Relaxed point defects in Mg14AgIn (P4/mmm)

Each is one defect in a periodic cell, named by the atoms that it adds and removes. Nearby atoms may have rearranged, and its site needn't be the most stable one. Unless it was free, the lattice is the bulk crystal's, which may come from another functional.

One Mg vacancy (Ag4In4Mg55), relaxed in r2SCAN:
63
Lattice="-6.3782 -6.3782 8.6045 -6.3782 6.3782 8.6045 -25.513 0 17.2089" pbc="T T T"
Mg -3.275 -0.06 4.302
Mg -7.927 -1.595 6.434
Mg -4.83 -1.595 6.434
Mg -7.928 1.538 6.396
Mg -4.829 1.538 6.396
Mg -9.567 0 8.604
Mg -9.531 -3.189 8.683
Mg -14.306 -1.538 10.813
Mg -11.207 -1.538 10.813
Mg -14.305 1.595 10.775
Mg -11.208 1.595 10.775
In -15.829 -3.189 12.907
Mg -12.756 -3.189 12.907
In -9.684 -3.189 12.907
Ag -12.756 0.03 12.907
Mg -15.86 0.06 12.907
Mg -9.653 0.06 12.907
In -15.915 3.189 12.907
Mg -12.756 3.189 12.907
In -9.598 3.189 12.907
Ag -12.756 6.348 12.907
Mg -17.606 -1.589 14.769
Mg -14.306 -1.538 15
Mg -11.207 -1.538 15
Mg -17.545 1.579 14.987
Mg -14.305 1.595 15.038
Mg -11.208 1.595 15.038
Mg -19.135 -3.189 17.067
Mg -15.982 -3.189 17.131
Mg -19.135 -0.043 17.128
Mg -22.324 0 17.209
Mg -15.946 0 17.209
Mg -19.135 3.189 17.204
Mg -25.513 0.043 17.29
Mg -22.36 3.189 17.287
Mg -23.923 -4.8 19.431
Mg -27.103 -1.579 19.431
Mg -23.923 -1.579 19.431
Mg -20.683 -1.595 19.379
Mg -17.586 -1.595 19.379
Mg -20.684 1.538 19.418
Mg -17.585 1.538 19.418
Mg -27.042 1.589 19.649
Mg -23.984 1.589 19.649
Mg -23.984 4.789 19.649
Ag -25.513 -6.208 21.511
Mg -25.513 -3.189 21.511
Ag -25.513 -0.17 21.511
Mg -22.238 -0.06 21.511
Mg -27.042 1.589 23.373
Mg -23.984 1.589 23.373
Mg -27.042 4.789 23.373
Mg -27.103 -4.8 23.592
Mg -27.103 -1.579 23.592
Mg -23.923 -1.579 23.592
Mg -25.513 0.043 25.733
Mg -28.666 3.189 25.735
Mg -28.702 0 25.813
Mg -31.891 3.189 25.818
Mg -31.891 -0.043 25.894
Mg -31.891 -3.189 25.956
Mg -33.481 1.579 28.035
Mg -33.42 -1.589 28.253

One Ag vacancy (Ag3In4Mg56), relaxed in r2SCAN:
63
Lattice="-6.3782 -6.3782 8.6045 -6.3782 6.3782 8.6045 -25.513 0 17.2089" pbc="T T T"
Ag -6.378 0 4.302
Mg -3.295 0 4.302
Mg -4.822 -1.575 6.391
Mg -4.822 1.575 6.391
Mg -9.567 -3.189 8.604
Mg -9.572 0 8.59
Mg -6.378 0 8.604
Mg -9.567 3.189 8.604
Mg -11.2 -4.803 10.818
Mg -14.321 -1.565 10.823
Mg -11.192 -1.565 10.823
Mg -14.321 1.565 10.823
Mg -11.192 1.565 10.823
Mg -11.2 4.803 10.818
Mg -12.756 -3.187 12.907
Ag -19.135 0 12.907
Mg -15.944 0 12.907
Ag -12.756 0 12.907
Mg -9.569 0 12.907
Mg -12.756 3.187 12.907
Mg -14.313 -4.803 14.995
Mg -17.559 -1.557 14.995
Mg -14.321 -1.565 14.991
Mg -11.192 -1.565 14.991
Mg -17.559 1.557 14.995
Mg -14.321 1.565 14.991
Mg -11.192 1.565 14.991
Mg -14.313 4.803 14.995
Mg -22.324 -3.189 17.209
Mg -19.135 -3.194 17.194
Mg -22.329 0 17.224
Mg -19.135 0 17.209
Mg -15.941 0 17.224
Mg -22.324 3.189 17.209
Mg -19.135 3.194 17.194
Mg -25.513 0 17.26
Mg -23.938 -4.822 19.423
Mg -27.091 -1.578 19.443
Mg -23.935 -1.578 19.443
Mg -20.691 -1.575 19.423
Mg -27.091 1.578 19.443
Mg -23.935 1.578 19.443
Mg -20.691 1.575 19.423
Mg -23.938 4.822 19.423
Mg -25.513 -3.295 21.511
In -28.683 -3.17 21.511
In -22.343 -3.17 21.511
Mg -22.218 0 21.511
In -28.683 3.17 21.511
In -22.343 3.17 21.511
Mg -25.513 3.295 21.511
Mg -27.088 -4.822 23.599
Mg -27.091 -1.578 23.58
Mg -23.935 -1.578 23.58
Mg -27.091 1.578 23.58
Mg -23.935 1.578 23.58
Mg -27.088 4.822 23.599
Mg -31.891 -3.194 25.828
Mg -28.697 0 25.799
Mg -25.513 0 25.762
Mg -31.891 3.194 25.828
Mg -33.467 -1.557 28.027
Mg -33.467 1.557 28.027

One In vacancy (Ag4In3Mg56), relaxed in r2SCAN:
63
Lattice="-6.3782 -6.3782 8.6045 -6.3782 6.3782 8.6045 -25.513 0 17.2089" pbc="T T T"
Mg 0 0 0
In -3.189 -3.189 4.302
Mg -3.189 -0.004 4.302
In -3.189 3.189 4.302
Mg -4.805 -1.574 6.385
Mg -4.8 1.553 6.39
Mg -9.567 -3.189 8.604
Mg -12.756 0 8.604
Mg -9.567 0.022 8.577
Mg -6.378 0 8.604
Mg -6.4 3.189 8.577
Mg -11.179 -4.826 10.819
Mg -11.179 -1.553 10.819
Mg -14.309 1.578 10.819
Mg -11.183 1.574 10.824
Mg -11.183 4.805 10.824
Mg -14.344 -1.588 10.908
Ag -12.794 -6.341 12.907
Mg -12.675 -3.189 12.907
Ag -19.097 -0.038 12.907
Ag -12.794 -0.038 12.907
Mg -9.567 0.004 12.907
Mg -15.946 0.082 12.907
In -15.946 3.189 12.907
Mg -12.753 3.189 12.907
Mg -14.344 -4.79 14.905
Mg -17.547 -1.588 14.905
Mg -14.344 -1.588 14.905
Mg -11.179 -1.553 14.995
Mg -17.582 1.578 14.995
Mg -14.309 1.578 14.995
Mg -11.183 1.574 14.989
Mg -14.309 4.8 14.995
Mg -15.946 -3.189 17.133
Mg -22.324 -3.189 17.209
Mg -19.113 -3.189 17.182
Mg -22.324 0.022 17.236
Mg -19.135 0 17.209
Mg -15.946 -0.022 17.182
Mg -19.156 3.189 17.236
Mg -22.324 3.189 17.284
Mg -23.96 -4.8 19.423
Mg -27.087 -1.574 19.429
Mg -23.96 -1.578 19.423
Mg -20.687 -1.578 19.423
Mg -27.091 1.553 19.423
Mg -23.925 1.588 19.512
Mg -20.723 1.588 19.512
Mg -23.925 4.79 19.512
Mg -25.517 -3.189 21.511
Mg -22.324 -0.082 21.511
Ag -25.475 0.038 21.511
Mg -25.595 3.189 21.511
Mg -23.925 1.588 23.51
Mg -27.087 -4.805 23.594
Mg -27.087 -1.574 23.594
Mg -23.96 -1.578 23.599
Mg -27.091 1.553 23.599
Mg -27.091 4.826 23.599
Mg -31.87 -3.189 25.841
Mg -28.702 -0.022 25.841
Mg -33.469 -1.553 28.028
Mg -33.465 1.574 28.033
